CdPdAu6 (I4/mmm)

This crystal was derived from MgPdAu6 (I4/mmm; itself a constructed crystal) by replacing Mg by Cd.

How was it computed?
The geometry is from r2SCAN (our DFT code, 500 eV cutoff) under symmetry constraints. Values from PBEsol (our DFT code), the machine-learned potential PET-OMat-S and TM (VASP) follow a separate relaxation.

Computing times, on virtual CPUs of a shared AMD EPYC server
Method | k-points | One run
r2SCAN (our DFT code) | 10×10×10 | 1.9 min on 1 CPU
PBEsol (our DFT code) | 10×10×10 | 76 s on 1 CPU
LAK (VASP) | 10×10×10 | not given
TM (VASP) | 10×10×10 | not given
HSE06 (our DFT code) | 8×8×8 | 42 s on 12 CPUs
PET-OMat-S | n/a | under 1 s on 1 CPU
One run is the wall time to compute the 8-atom cell from scratch, at fixed geometry with those k-points, plus any analysis of its bands, orbitals and charges, which differs between methods.

TM is Tao and Mo's meta-GGA, which comes from an expansion of the density matrix. The density of states is a broadened average over interpolated bands, and can be 20% or more from the value at the Fermi level itself.

What does the calculation predict?
Formation energy (eV/atom): r2SCAN gives −0.140, PBEsol gives −0.122, PET-OMat-S gives −0.130, TM gives −0.123
Volume per atom (Å³): r2SCAN gives 17.41, PBEsol gives 16.89, PET-OMat-S gives 17.85, TM gives 17.00
Bulk modulus (GPa): PBEsol gives 164, PET-OMat-S gives 126
Density of states at E_F (states/eV per atom): r2SCAN gives 0.32, PBEsol gives 0.35, TM gives 0.34
Highest phonon at Γ (cm⁻¹): r2SCAN gives 155, PBEsol gives 164, PET-OMat-S gives 146

It has no band gap in r2SCAN. It has none in HSE06 either.

What is known of its stability?
At 0 K, r2SCAN finds no imaginary vibration at the zone centre.

Where are the atoms?
The crystal is tetragonal (I4/mmm). Its primitive cell in extended XYZ format, in Å:
8
Lattice="0 -4.0826 0 -4.0826 0 0 2.0413 -2.0413 -8.3549" pbc="T T T"
Cd 0 0 0
Pd -2.041 -2.041 0
Au -2.041 -2.041 -4.137
Au 0 -4.083 -4.218
Au -2.041 -4.083 -6.294
Au 0 -2.041 -2.061
Au 0 -2.041 -6.294
Au -2.041 -4.083 -2.061